Relaxed structures from a DFT study of Cl on O's site in free-standing monolayer BiOCl

They can include metastable forms and reference structures, such as a clean host or a free molecule. Learned potentials proposed many of the starting structures, and made any amorphous part.

A slab (Bi50Cl51O49, charge +2, net moment 1 μB), relaxed in r2SCAN+rVV10:
150
Lattice="19.2536 0 0 0 19.2536 0 0 0 21" pbc="T T F"
Cl 15.375 0.034 7.71
Cl 3.88 3.816 7.711
Cl 7.727 0.003 7.848
Cl 11.528 3.848 7.849
Cl 15.391 3.875 7.842
Cl 3.865 19.228 7.842
Cl 11.539 0.004 7.856
Cl 7.716 3.846 7.856
Cl 0.096 3.898 7.855
Cl 0.003 7.732 7.891
Cl 3.868 7.734 7.863
Cl 7.698 7.706 7.861
Cl 11.542 7.712 7.86
Cl 15.398 7.713 7.872
Cl 11.55 11.546 7.856
Cl 15.403 11.54 7.862
Cl 0.001 11.551 7.875
Cl 3.852 11.564 7.861
Cl 7.706 11.559 7.855
Cl -0.002 15.369 7.89
Cl 3.857 15.392 7.871
Cl 7.715 15.393 7.859
Cl 11.558 15.398 7.861
Cl 15.389 15.369 7.863
Cl 19.163 19.207 7.854
Bi 17.034 1.729 8.979
Bi 2.221 2.12 8.98
Bi 5.89 1.903 9.217
Bi 9.628 1.926 9.231
Bi 13.366 1.948 9.218
Bi 5.805 5.816 9.245
Bi 9.626 5.782 9.234
Bi 13.456 5.802 9.228
Bi 1.951 9.646 9.218
Bi 5.792 9.642 9.222
Bi 9.625 9.631 9.229
Bi 13.458 9.635 9.219
Bi 17.318 9.618 9.223
Bi 1.938 13.487 9.222
Bi 5.798 13.47 9.219
Bi 9.631 13.473 9.229
Bi 13.464 13.462 9.223
Bi 17.305 13.459 9.218
Bi 5.801 17.302 9.227
Bi 9.631 17.322 9.234
Bi 13.45 17.288 9.246
Bi 1.916 5.815 9.255
Bi 17.316 5.773 9.273
Bi 1.941 17.331 9.273
Bi 17.339 17.289 9.256
O 3.887 1.894 10.439
O 15.368 1.957 10.439
O 2.074 3.874 10.379
O 17.181 19.23 10.38
O 13.477 0.001 10.475
Cl 0.001 1.926 10.496
O 7.719 1.925 10.508
O 11.536 1.925 10.509
O 5.778 3.85 10.474
O 9.623 3.862 10.503
O 13.434 3.86 10.477
O 3.883 5.822 10.507
O 7.695 5.785 10.505
O 11.542 5.793 10.506
O 15.36 5.806 10.494
O 1.937 7.747 10.523
O 5.798 7.724 10.499
O 9.619 7.711 10.505
O 13.456 7.723 10.503
O 17.33 7.701 10.527
O 0.001 9.644 10.493
O 3.869 9.639 10.495
O 7.705 9.638 10.504
O 11.542 9.629 10.498
O 15.394 9.619 10.497
O 13.469 11.541 10.498
O 17.317 11.549 10.499
O 1.937 11.556 10.498
O 5.787 11.563 10.497
O 9.628 11.552 10.501
O 0 13.461 10.493
O 3.861 13.485 10.496
O 7.713 13.476 10.498
O 11.55 13.467 10.504
O 15.386 13.466 10.496
O 1.925 15.403 10.526
O 5.8 15.381 10.502
O 9.637 15.394 10.505
O 13.457 15.38 10.499
O 17.318 15.357 10.524
O 3.896 17.298 10.493
O 7.713 17.311 10.506
O 11.559 17.319 10.506
O 15.373 17.283 10.507
O 5.82 19.244 10.477
O 9.632 19.242 10.503
O 17.307 3.998 10.618
O 0.033 5.812 10.559
O 19.222 17.292 10.559
O 1.949 19.105 10.618
Bi 3.889 0.013 11.741
Bi 15.368 3.837 11.741
Bi 3.847 3.866 11.728
Bi 15.408 19.238 11.728
Bi 7.693 3.863 11.777
Bi 11.536 3.874 11.786
Bi 3.88 7.725 11.772
Bi 7.711 7.722 11.784
Bi 11.539 7.714 11.778
Bi 15.366 7.729 11.756
Bi 0.025 7.814 11.783
Bi 11.548 11.549 11.773
Bi 15.396 11.549 11.768
Bi 0.001 11.553 11.771
Bi 3.858 11.556 11.768
Bi 7.707 11.555 11.773
Bi 19.231 15.292 11.783
Bi 3.889 15.376 11.756
Bi 7.716 15.391 11.777
Bi 11.544 15.382 11.785
Bi 15.375 15.379 11.773
Bi 7.72 19.231 11.786
Bi 11.562 19.242 11.777
Bi 19.066 4.146 12.016
Bi 0.191 18.96 12.015
Cl 1.969 1.835 13.142
Cl 5.806 1.924 13.109
Cl 9.626 1.925 13.126
Cl 13.447 1.928 13.11
Cl 17.283 2.014 13.141
Cl 5.788 5.78 13.13
Cl 9.614 5.776 13.14
Cl 13.446 5.79 13.137
Cl 5.786 9.64 13.141
Cl 9.621 9.631 13.146
Cl 13.473 9.621 13.141
Cl 17.333 9.639 13.145
Cl 1.921 13.465 13.145
Cl 5.78 13.484 13.141
Cl 9.632 13.475 13.146
Cl 13.468 13.465 13.142
Cl 5.807 17.315 13.137
Cl 9.638 17.329 13.14
Cl 13.465 17.324 13.13
Cl 1.949 5.789 13.158
Cl 1.922 9.651 13.153
Cl 17.331 13.454 13.153
Cl 17.304 17.316 13.158
Cl 17.367 5.8 13.29
Cl 1.888 17.303 13.289

A slab (Bi50Cl51O49, charge +1), relaxed in r2SCAN+rVV10:
150
Lattice="19.2536 0 0 0 19.2536 0 0 0 21" pbc="T T F"
Cl 3.886 0.266 7.403
Cl 15.367 0.265 7.403
Cl 0 15.273 7.514
Cl 0 0.036 7.626
Cl 7.708 0.044 7.602
Cl 11.545 0.044 7.602
Cl 3.806 3.868 7.623
Cl 7.701 3.881 7.618
Cl 11.552 3.881 7.618
Cl 15.446 3.868 7.623
Cl 7.684 7.69 7.635
Cl 11.569 7.69 7.635
Cl 3.863 11.538 7.617
Cl 7.707 11.521 7.61
Cl 11.546 11.521 7.61
Cl 15.391 11.538 7.617
Cl 0 11.553 7.626
Cl 3.916 15.349 7.582
Cl 15.338 15.349 7.582
Cl 7.706 15.407 7.594
Cl 11.547 15.407 7.594
Cl 0 3.88 7.717
Cl 0 7.674 7.677
Cl 3.824 7.676 7.66
Cl 15.429 7.677 7.66
Bi 2.172 1.841 8.864
Bi 17.082 1.841 8.863
Bi 17.379 17.346 8.949
Bi 9.627 1.942 9.002
Bi 5.865 1.964 8.973
Bi 13.39 1.965 8.973
Bi 5.791 5.809 9.027
Bi 9.627 5.79 9.025
Bi 13.465 5.809 9.027
Bi 1.927 9.626 9.006
Bi 5.775 9.628 9.003
Bi 9.628 9.619 9.006
Bi 13.48 9.628 9.003
Bi 17.328 9.626 9.006
Bi 5.791 13.45 8.956
Bi 13.464 13.45 8.955
Bi 1.929 13.495 8.951
Bi 9.628 13.461 8.985
Bi 17.326 13.495 8.951
Bi 1.877 17.346 8.95
Bi 5.802 17.282 8.964
Bi 9.628 17.334 8.972
Bi 13.453 17.283 8.964
Bi 1.902 5.74 9.055
Bi 17.353 5.74 9.055
O 2.248 19.222 9.999
O 17.007 19.221 9.999
O 0 17.226 10.084
O 5.772 0.013 10.199
O 9.627 -0.002 10.248
O 13.483 0.013 10.198
O 3.894 2.001 10.234
O 15.361 2 10.233
O 0 13.521 10.223
O 3.88 13.485 10.24
O 15.375 13.485 10.24
O 1.963 15.414 10.248
O 5.808 15.38 10.229
O 9.627 15.412 10.234
O 13.447 15.38 10.229
O 17.291 15.414 10.247
O 7.69 17.327 10.228
O 11.564 17.327 10.228
O 7.716 1.94 10.27
O 11.538 1.94 10.269
O 5.796 3.881 10.291
O 9.627 3.869 10.278
O 13.459 3.88 10.291
O 3.835 5.752 10.307
O 7.703 5.799 10.287
O 11.552 5.799 10.287
O 15.419 5.753 10.306
O 1.922 7.723 10.303
O 5.758 7.701 10.291
O 9.627 7.71 10.297
O 13.497 7.701 10.291
O 17.332 7.723 10.303
O 3.848 9.635 10.279
O 7.695 9.617 10.272
O 11.559 9.617 10.272
O 15.406 9.635 10.279
O 0 9.66 10.276
O 5.783 11.548 10.258
O 9.627 11.536 10.258
O 13.471 11.548 10.258
O 1.93 11.578 10.254
O 17.324 11.578 10.254
O 7.72 13.466 10.252
O 11.534 13.466 10.252
O 3.918 17.268 10.253
O 15.336 17.268 10.253
O 1.842 3.813 10.366
O 17.412 3.813 10.365
O 0 5.828 10.37
Cl 0.001 1.235 11.09
Bi 0 15.482 11.417
Bi 3.891 19.207 11.415
Bi 15.364 19.207 11.414
Bi 3.878 3.875 11.529
Bi 15.378 3.875 11.528
Bi 0 11.636 11.518
Bi 3.842 11.571 11.526
Bi 7.699 11.553 11.527
Bi 11.556 11.553 11.527
Bi 15.413 11.571 11.526
Bi 3.893 15.367 11.479
Bi 7.716 15.39 11.513
Bi 11.539 15.39 11.513
Bi 15.362 15.367 11.479
Bi 7.703 19.248 11.522
Bi 11.552 19.249 11.522
Bi 7.707 3.867 11.565
Bi 11.549 3.868 11.565
Bi 3.844 7.736 11.553
Bi 7.705 7.717 11.56
Bi 11.55 7.717 11.56
Bi 15.412 7.736 11.552
Bi 0.001 7.825 11.576
Bi 0.001 4.09 11.686
Cl 5.82 1.938 12.89
Cl 9.627 1.895 12.901
Cl 13.434 1.937 12.89
Cl 5.765 5.762 12.933
Cl 9.627 5.79 12.937
Cl 13.488 5.761 12.933
Cl 5.763 9.634 12.919
Cl 9.627 9.627 12.922
Cl 13.49 9.635 12.919
Cl 1.933 9.669 12.931
Cl 17.32 9.67 12.931
Cl 1.932 13.489 12.89
Cl 5.799 13.489 12.897
Cl 9.627 13.49 12.901
Cl 13.455 13.489 12.897
Cl 17.322 13.489 12.89
Cl 5.806 17.336 12.888
Cl 9.627 17.35 12.878
Cl 13.449 17.336 12.888
Cl 1.814 17.547 12.943
Cl 17.441 17.547 12.944
Cl 1.889 5.807 12.996
Cl 17.362 5.806 12.995
Bi 0.001 0.333 13.475
Cl 2.022 2.019 13.597
Cl 17.231 2.017 13.595

A slab (Bi50Cl51O49, net moment 1 μB), relaxed in r2SCAN+rVV10:
150
Lattice="19.2536 0 0 0 19.2536 0 0 0 21" pbc="T T F"
Cl 15.31 0.144 7.524
Cl 3.939 0.154 7.52
Cl 0.003 15.276 7.583
Cl 3.914 15.352 7.644
Cl 15.339 15.351 7.644
Cl 0.001 19.229 7.629
Cl 7.712 0.035 7.668
Cl 11.538 0.033 7.667
Cl 3.855 3.879 7.668
Cl 7.706 3.867 7.672
Cl 11.546 3.866 7.672
Cl 15.396 3.877 7.667
Cl 19.251 3.883 7.739
Cl 0 7.7 7.693
Cl 3.849 7.695 7.685
Cl 7.698 7.694 7.672
Cl 11.555 7.695 7.672
Cl 15.402 7.698 7.684
Cl 0.002 11.549 7.666
Cl 3.866 11.538 7.658
Cl 7.71 11.528 7.652
Cl 11.541 11.528 7.652
Cl 15.389 11.539 7.657
Cl 7.71 15.403 7.652
Cl 11.541 15.402 7.652
Bi 2.131 1.852 8.96
Bi 5.841 1.945 9.047
Bi 13.416 1.947 9.045
Bi 17.128 1.855 8.961
Bi 1.93 9.633 9.049
Bi 17.325 9.633 9.048
Bi 1.93 13.5 9.02
Bi 5.791 13.459 9.024
Bi 9.627 13.467 9.046
Bi 13.463 13.46 9.023
Bi 17.324 13.501 9.02
Bi 5.781 17.297 9.041
Bi 9.628 17.334 9.049
Bi 13.474 17.299 9.039
Bi 1.87 17.356 9.044
Bi 17.385 17.358 9.042
Bi 9.629 1.932 9.071
Bi 1.924 5.755 9.081
Bi 5.796 5.801 9.074
Bi 9.629 5.782 9.081
Bi 13.463 5.803 9.073
Bi 17.337 5.754 9.079
Bi 5.783 9.631 9.054
Bi 9.628 9.621 9.059
Bi 13.473 9.631 9.053
O 2.216 19.22 10.112
O 17.041 19.22 10.112
O 0 17.225 10.195
O 5.768 0.008 10.287
O 13.486 0.007 10.287
O 7.711 1.935 10.336
O 11.544 1.934 10.336
O 3.884 1.988 10.317
O 15.37 1.986 10.316
O 5.794 3.879 10.343
O 9.628 3.862 10.338
O 13.462 3.878 10.341
O 3.86 5.779 10.343
O 7.707 5.794 10.341
O 11.549 5.794 10.34
O 15.395 5.78 10.343
O 1.927 7.72 10.338
O 5.773 7.71 10.337
O 9.628 7.708 10.342
O 13.481 7.711 10.335
O 17.326 7.722 10.337
O 3.853 9.633 10.321
O 7.702 9.62 10.324
O 11.552 9.621 10.323
O 15.401 9.634 10.319
O 0 9.652 10.313
O 5.787 11.545 10.314
O 9.627 11.539 10.314
O 13.467 11.546 10.314
O 1.932 11.568 10.306
O 17.323 11.569 10.305
O 0.001 13.507 10.285
O 3.88 13.474 10.301
O 7.72 13.464 10.314
O 11.534 13.464 10.313
O 15.374 13.475 10.299
O 1.962 15.395 10.323
O 5.809 15.375 10.299
O 9.627 15.408 10.302
O 13.446 15.375 10.299
O 17.293 15.395 10.324
O 3.911 17.261 10.331
O 7.693 17.327 10.306
O 11.561 17.327 10.305
O 15.344 17.261 10.329
O 9.627 19.251 10.323
O 1.905 3.875 10.382
O 17.348 3.872 10.377
O -0.001 5.825 10.367
Cl 0.001 1.57 10.641
Bi -0.001 15.462 11.502
Bi 3.862 19.21 11.51
Bi 15.393 19.212 11.508
Bi 3.874 3.884 11.58
Bi 7.707 3.86 11.618
Bi 11.555 3.861 11.617
Bi 15.387 3.886 11.578
Bi 3.853 7.732 11.592
Bi 7.707 7.715 11.608
Bi 11.551 7.715 11.606
Bi 15.406 7.732 11.591
Bi 0.001 7.803 11.598
Bi 0 11.617 11.569
Bi 3.845 11.565 11.577
Bi 7.703 11.553 11.583
Bi 11.552 11.553 11.583
Bi 15.409 11.566 11.576
Bi 3.887 15.365 11.556
Bi 7.711 15.393 11.577
Bi 11.544 15.394 11.576
Bi 15.367 15.366 11.554
Bi 7.698 19.245 11.592
Bi 11.56 19.246 11.592
Bi 0.007 4.065 11.688
Cl 5.816 1.942 12.965
Cl 9.626 1.91 12.977
Cl 13.434 1.937 12.966
Cl 1.9 5.809 13.034
Cl 5.776 5.782 12.995
Cl 9.627 5.79 13
Cl 13.475 5.781 12.994
Cl 17.345 5.81 13.032
Cl 5.769 9.63 12.982
Cl 9.626 9.626 12.988
Cl 13.484 9.632 12.981
Cl 1.925 9.654 12.981
Cl 17.327 9.655 12.981
Cl 1.935 13.452 12.962
Cl 5.803 13.468 12.972
Cl 9.627 13.476 12.973
Cl 13.451 13.466 12.972
Cl 17.32 13.453 12.961
Cl 5.821 17.314 12.971
Cl 9.626 17.34 12.961
Cl 13.432 17.313 12.97
Cl 1.941 17.332 13.114
Cl 17.315 17.33 13.114
Cl 1.965 1.922 13.337
Cl 17.282 1.912 13.329
Bi 0 0.046 13.48

A slab (Bi50Cl51O49, net moment 1 μB), relaxed in r2SCAN+rVV10:
150
Lattice="19.2536 0 0 0 19.2536 0 0 0 21" pbc="T T F"
Cl 3.864 0.039 7.717
Cl 15.376 3.81 7.712
Cl 7.709 0.007 7.841
Cl 11.525 0.004 7.835
Cl 7.718 3.845 7.836
Cl 11.534 3.844 7.841
Cl 3.859 3.86 7.817
Cl 19.171 3.882 7.836
Cl 3.853 7.706 7.846
Cl 7.707 7.704 7.84
Cl 11.55 7.699 7.84
Cl 15.383 7.726 7.838
Cl 3.85 11.542 7.832
Cl 7.701 11.548 7.832
Cl 11.543 11.558 7.832
Cl 15.395 11.563 7.832
Cl 19.249 11.553 7.841
Cl 3.86 15.381 7.839
Cl 7.694 15.406 7.841
Cl 11.537 15.4 7.84
Cl 15.391 15.397 7.845
Cl 0.07 19.225 7.838
Cl 15.382 19.241 7.815
Cl 19.25 7.727 7.86
Cl 19.25 15.378 7.859
Bi 2.211 1.765 9.011
Bi 17.031 2.086 9.006
Bi 5.883 1.945 9.235
Bi 9.622 1.926 9.25
Bi 13.362 1.906 9.234
Bi 5.796 5.8 9.238
Bi 9.625 5.782 9.245
Bi 1.934 9.618 9.213
Bi 5.792 9.634 9.219
Bi 9.625 9.631 9.232
Bi 13.458 9.64 9.221
Bi 17.3 9.643 9.208
Bi 1.944 13.462 9.208
Bi 5.786 13.464 9.222
Bi 9.619 13.474 9.233
Bi 13.452 13.47 9.219
Bi 17.31 13.486 9.212
Bi 9.619 17.323 9.245
Bi 13.448 17.305 9.238
Bi 1.935 5.77 9.268
Bi 13.445 5.809 9.252
Bi 17.329 5.806 9.252
Bi 1.916 17.297 9.252
Bi 5.799 17.296 9.252
Bi 17.309 17.335 9.266
O 15.357 1.897 10.449
O 17.192 3.871 10.393
O 2.042 19.234 10.402
O 5.773 0.001 10.484
O 7.714 1.926 10.518
O 11.53 1.925 10.518
Cl 19.246 1.93 10.501
O 3.886 1.951 10.451
O 5.81 3.858 10.485
O 9.626 3.86 10.511
O 13.472 3.85 10.482
O 3.887 5.802 10.494
O 7.707 5.792 10.509
O 11.553 5.787 10.507
O 15.372 5.818 10.505
O 19.222 5.817 10.55
O 1.92 7.702 10.516
O 5.79 7.719 10.5
O 9.63 7.709 10.504
O 13.455 7.721 10.496
O 17.316 7.741 10.513
O 3.857 9.621 10.49
O 7.706 9.63 10.496
O 11.544 9.637 10.501
O 15.382 9.637 10.488
O 19.249 9.644 10.48
O 1.931 11.549 10.487
O 5.779 11.544 10.492
O 9.622 11.553 10.498
O 13.466 11.56 10.492
O 17.315 11.556 10.487
O 3.863 13.468 10.488
O 7.699 13.468 10.501
O 11.538 13.475 10.496
O 15.388 13.483 10.489
O 19.25 13.46 10.48
O 1.929 15.365 10.512
O 5.788 15.385 10.497
O 9.614 15.396 10.505
O 13.455 15.386 10.5
O 17.325 15.401 10.514
O 0.023 17.286 10.547
O 3.872 17.29 10.505
O 7.691 17.318 10.508
O 11.537 17.311 10.509
O 15.36 17.302 10.492
O 9.619 19.244 10.511
O 13.435 19.245 10.485
O 1.942 3.978 10.604
O 17.306 19.127 10.598
Bi 15.371 0.005 11.745
Bi 3.878 3.846 11.747
Bi 15.406 3.865 11.73
Bi 3.88 7.73 11.746
Bi 19.249 11.552 11.748
Bi 15.366 15.375 11.745
Bi 3.84 19.239 11.733
Bi 7.714 3.874 11.79
Bi 11.557 3.865 11.785
Bi 7.71 7.716 11.776
Bi 11.54 7.722 11.778
Bi 15.374 7.726 11.76
Bi 19.229 7.814 11.763
Bi 3.851 11.549 11.752
Bi 7.7 11.549 11.764
Bi 11.544 11.555 11.764
Bi 15.393 11.555 11.752
Bi 0.015 15.291 11.763
Bi 3.87 15.378 11.76
Bi 7.704 15.382 11.778
Bi 11.534 15.388 11.775
Bi 7.689 19.24 11.785
Bi 11.533 19.23 11.79
Bi 0.161 4.146 11.996
Bi 19.094 18.961 11.985
Cl 5.798 1.925 13.14
Cl 13.447 1.925 13.137
Cl 9.623 1.925 13.156
Cl 17.29 1.85 13.16
Cl 1.951 2.002 13.163
Cl 5.797 5.791 13.16
Cl 9.633 5.779 13.165
Cl 13.467 5.784 13.152
Cl 17.311 5.791 13.182
Cl 1.915 9.64 13.157
Cl 5.77 9.625 13.157
Cl 9.628 9.631 13.165
Cl 13.469 9.638 13.157
Cl 17.329 9.649 13.163
Cl 1.917 13.456 13.162
Cl 5.775 13.468 13.158
Cl 9.617 13.474 13.165
Cl 13.475 13.48 13.156
Cl 17.329 13.465 13.157
Cl 1.931 17.313 13.183
Cl 5.778 17.321 13.153
Cl 9.613 17.324 13.165
Cl 13.449 17.313 13.158
Cl 1.882 5.797 13.288
Cl 17.364 17.307 13.28

A slab (Bi50Cl51O49, net moment 1 μB), relaxed in r2SCAN+rVV10:
150
Lattice="19.2536 0 0 0 19.2536 0 0 0 21" pbc="T T F"
Cl 15.382 0.037 7.717
Cl 3.872 3.812 7.717
Cl 7.724 0.004 7.837
Cl 11.541 0.005 7.842
Cl 7.713 3.846 7.842
Cl 11.53 3.847 7.837
Cl 0.072 3.882 7.838
Cl 15.391 3.861 7.816
Cl 3.865 7.724 7.839
Cl 7.699 7.699 7.843
Cl 11.541 7.704 7.842
Cl 15.395 7.707 7.847
Cl 11.548 11.547 7.834
Cl 15.4 11.541 7.833
Cl 0 11.551 7.841
Cl 3.854 11.562 7.833
Cl 7.706 11.557 7.834
Cl 3.858 15.396 7.846
Cl 7.713 15.399 7.842
Cl 11.555 15.404 7.843
Cl 15.388 15.379 7.839
Cl 3.863 19.242 7.815
Cl 19.183 19.222 7.838
Cl 0 7.728 7.86
Cl -0.001 15.375 7.86
Bi 17.036 1.769 9.009
Bi 2.217 2.082 9.009
Bi 5.887 1.907 9.235
Bi 13.367 1.943 9.236
Bi 9.624 5.781 9.247
Bi 13.453 5.799 9.24
Bi 1.948 9.641 9.209
Bi 5.791 9.639 9.223
Bi 9.624 9.63 9.234
Bi 13.457 9.634 9.22
Bi 17.315 9.618 9.213
Bi 1.939 13.486 9.213
Bi 5.796 13.47 9.22
Bi 9.63 13.474 9.234
Bi 13.463 13.465 9.223
Bi 17.306 13.463 9.208
Bi 5.801 17.305 9.239
Bi 9.63 17.322 9.247
Bi 9.627 1.925 9.251
Bi 1.92 5.805 9.253
Bi 5.803 5.808 9.253
Bi 17.315 5.768 9.268
Bi 1.939 17.336 9.266
Bi 13.451 17.296 9.253
Bi 17.334 17.3 9.253
O 3.891 1.899 10.45
O 2.049 3.87 10.401
O 17.206 19.234 10.401
O 13.476 0.001 10.483
Cl 0 1.926 10.5
O 7.719 1.925 10.518
O 11.535 1.926 10.519
O 15.363 1.951 10.45
O 5.778 3.85 10.483
O 9.623 3.86 10.512
O 13.441 3.858 10.486
O 0.026 5.816 10.55
O 3.876 5.815 10.506
O 7.696 5.786 10.509
O 11.543 5.792 10.51
O 15.364 5.801 10.494
O 1.933 7.739 10.514
O 5.793 7.719 10.498
O 9.619 7.708 10.506
O 13.459 7.718 10.501
O 17.329 7.703 10.517
O 0 9.644 10.481
O 3.867 9.636 10.489
O 7.704 9.636 10.502
O 11.543 9.63 10.497
O 15.392 9.621 10.491
O 13.471 11.544 10.493
O 17.319 11.548 10.488
O 1.934 11.556 10.488
O 5.783 11.56 10.493
O 9.627 11.552 10.5
O 0 13.46 10.481
O 3.861 13.483 10.49
O 7.711 13.474 10.497
O 11.549 13.468 10.502
O 15.387 13.468 10.489
O 1.924 15.401 10.516
O 5.794 15.386 10.501
O 9.635 15.396 10.506
O 13.461 15.385 10.498
O 17.321 15.366 10.513
O 3.889 17.302 10.493
O 7.711 17.312 10.51
O 11.558 17.317 10.509
O 15.378 17.289 10.505
O 19.227 17.288 10.548
O 5.814 19.246 10.486
O 9.631 19.244 10.512
O 17.309 3.974 10.599
O 1.944 19.131 10.597
Bi 3.879 0.006 11.746
Bi 15.374 3.846 11.746
Bi 3.843 3.864 11.732
Bi 15.371 7.729 11.747
Bi 0 11.552 11.748
Bi 3.883 15.376 11.746
Bi 15.411 19.24 11.733
Bi 7.693 3.864 11.786
Bi 11.538 3.873 11.791
Bi 3.875 7.726 11.76
Bi 7.709 7.721 11.78
Bi 11.54 7.716 11.777
Bi 0.019 7.813 11.764
Bi 11.549 11.549 11.765
Bi 15.398 11.549 11.753
Bi 3.856 11.555 11.752
Bi 7.705 11.555 11.765
Bi 19.236 15.292 11.763
Bi 7.714 15.388 11.776
Bi 11.545 15.382 11.78
Bi 15.38 15.378 11.76
Bi 7.716 19.231 11.791
Bi 11.561 19.239 11.787
Bi 19.097 4.144 11.991
Bi 0.156 18.961 11.989
Cl 5.803 1.924 13.139
Cl 13.45 1.925 13.139
Cl 1.957 1.853 13.16
Cl 9.627 1.925 13.158
Cl 17.298 1.995 13.161
Cl 1.936 5.788 13.184
Cl 5.783 5.783 13.153
Cl 9.617 5.779 13.166
Cl 13.454 5.791 13.161
Cl 1.921 9.649 13.163
Cl 5.779 9.637 13.158
Cl 9.622 9.631 13.166
Cl 13.48 9.624 13.157
Cl 17.333 9.638 13.158
Cl 1.92 13.466 13.157
Cl 5.774 13.48 13.156
Cl 9.632 13.473 13.165
Cl 13.475 13.466 13.158
Cl 17.332 13.456 13.162
Cl 5.8 17.313 13.16
Cl 9.637 17.325 13.166
Cl 13.471 17.321 13.153
Cl 17.317 17.315 13.183
Cl 17.365 5.797 13.283
Cl 1.888 17.307 13.28

A slab (Bi50Cl51O49, charge +1), relaxed in HSE06:
150
Lattice="19.2772 0 0 0 19.2772 0 0 0 21" pbc="T T F"
Cl 15.381 0.07 7.639
Cl 3.896 3.786 7.638
Cl 7.736 0.008 7.825
Cl 11.55 0.006 7.837
Cl 7.726 3.85 7.837
Cl 11.54 3.849 7.825
Cl 0.166 3.911 7.813
Cl 15.397 3.896 7.831
Cl 7.699 7.714 7.842
Cl 11.552 7.728 7.842
Cl 3.873 7.762 7.849
Cl 7.711 11.577 7.84
Cl 11.565 11.554 7.84
Cl 7.725 15.404 7.842
Cl 11.577 15.418 7.842
Cl 15.403 15.37 7.849
Cl 3.88 19.237 7.831
Cl 19.113 19.222 7.814
Cl 15.42 7.725 7.863
Cl 0 7.752 7.884
Cl 15.428 11.549 7.853
Cl 0 11.566 7.87
Cl 3.849 11.582 7.853
Cl 0 15.379 7.884
Cl 3.857 15.407 7.863
Bi 17.045 1.667 8.941
Bi 2.232 2.189 8.94
Bi 5.899 1.889 9.217
Bi 9.639 1.928 9.23
Bi 13.38 1.967 9.217
Bi 9.636 5.793 9.238
Bi 13.474 5.815 9.231
Bi 9.636 9.646 9.236
Bi 13.469 9.649 9.228
Bi 17.341 9.629 9.24
Bi 1.957 9.667 9.23
Bi 5.795 9.66 9.232
Bi 1.936 13.505 9.24
Bi 5.809 13.484 9.228
Bi 9.642 13.487 9.236
Bi 13.483 13.474 9.232
Bi 17.32 13.466 9.23
Bi 5.804 17.318 9.231
Bi 9.643 17.339 9.238
Bi 1.903 5.844 9.267
Bi 5.819 5.837 9.25
Bi 17.326 5.796 9.307
Bi 1.953 17.337 9.306
Bi 13.459 17.296 9.25
Bi 17.376 17.289 9.268
O 2.142 3.882 10.315
O 17.136 19.251 10.316
O 3.893 1.878 10.425
O 15.384 1.977 10.425
O 13.502 0 10.461
Cl 0.001 1.928 10.502
O 7.729 1.929 10.495
O 11.549 1.926 10.496
O 5.775 3.855 10.46
O 9.635 3.868 10.491
O 13.436 3.869 10.464
O 3.897 5.845 10.509
O 7.701 5.794 10.494
O 11.548 5.808 10.5
O 15.361 5.824 10.49
O 5.809 7.736 10.494
O 9.623 7.719 10.498
O 13.469 7.737 10.505
O 17.35 7.703 10.539
O 1.941 7.768 10.535
O 11.55 9.642 10.494
O 15.411 9.629 10.505
O -0.001 9.657 10.505
O 3.88 9.657 10.5
O 7.715 9.655 10.505
O 1.94 11.571 10.509
O 5.792 11.582 10.502
O 9.639 11.566 10.5
O 13.486 11.551 10.502
O 17.337 11.563 10.509
O 0.001 13.476 10.504
O 3.867 13.504 10.505
O 7.728 13.49 10.494
O 11.563 13.477 10.505
O 15.397 13.476 10.5
O 1.927 15.43 10.539
O 5.809 15.396 10.505
O 9.654 15.413 10.498
O 13.468 15.397 10.495
O 17.336 15.364 10.536
O 3.917 17.308 10.49
O 7.729 17.325 10.5
O 11.576 17.338 10.494
O 15.381 17.288 10.51
O 5.841 19.264 10.464
O 9.643 19.265 10.491
O 0.049 5.821 10.576
O 19.228 17.311 10.576
O 17.323 4.069 10.686
O 1.955 19.062 10.686
Bi 3.917 0.026 11.733
Bi 15.361 3.83 11.733
Bi 3.869 3.88 11.693
Bi 15.369 7.747 11.749
Bi 3.91 15.387 11.749
Bi 15.409 19.252 11.694
Bi 7.701 3.864 11.759
Bi 11.539 3.884 11.77
Bi 3.888 7.732 11.769
Bi 7.721 7.737 11.771
Bi 11.547 7.722 11.767
Bi 0.039 7.827 11.783
Bi 0 11.567 11.769
Bi 3.866 11.571 11.762
Bi 7.719 11.57 11.763
Bi 11.56 11.564 11.763
Bi 15.412 11.563 11.762
Bi 19.239 15.307 11.783
Bi 7.732 15.411 11.768
Bi 11.557 15.396 11.771
Bi 15.39 15.402 11.769
Bi 7.74 19.248 11.769
Bi 11.578 19.269 11.76
Bi 19.016 4.161 12.061
Bi 0.262 18.972 12.061
Cl 5.826 1.928 13.116
Cl 9.639 1.928 13.129
Cl 13.451 1.928 13.117
Cl 5.798 5.785 13.136
Cl 9.622 5.777 13.146
Cl 13.479 17.348 13.137
Cl 9.654 17.356 13.146
Cl 1.985 1.764 13.187
Cl 17.293 2.094 13.189
Cl 1.969 5.808 13.169
Cl 13.442 5.802 13.151
Cl 9.626 9.639 13.159
Cl 13.49 9.627 13.157
Cl 1.921 9.664 13.175
Cl 5.8 9.652 13.157
Cl 17.356 9.654 13.163
Cl 1.923 13.478 13.163
Cl 5.787 13.505 13.157
Cl 9.65 13.492 13.159
Cl 13.477 13.479 13.158
Cl 17.356 13.468 13.175
Cl 5.835 17.331 13.15
Cl 17.308 17.324 13.17
Cl 17.418 5.825 13.361
Cl 1.86 17.308 13.362
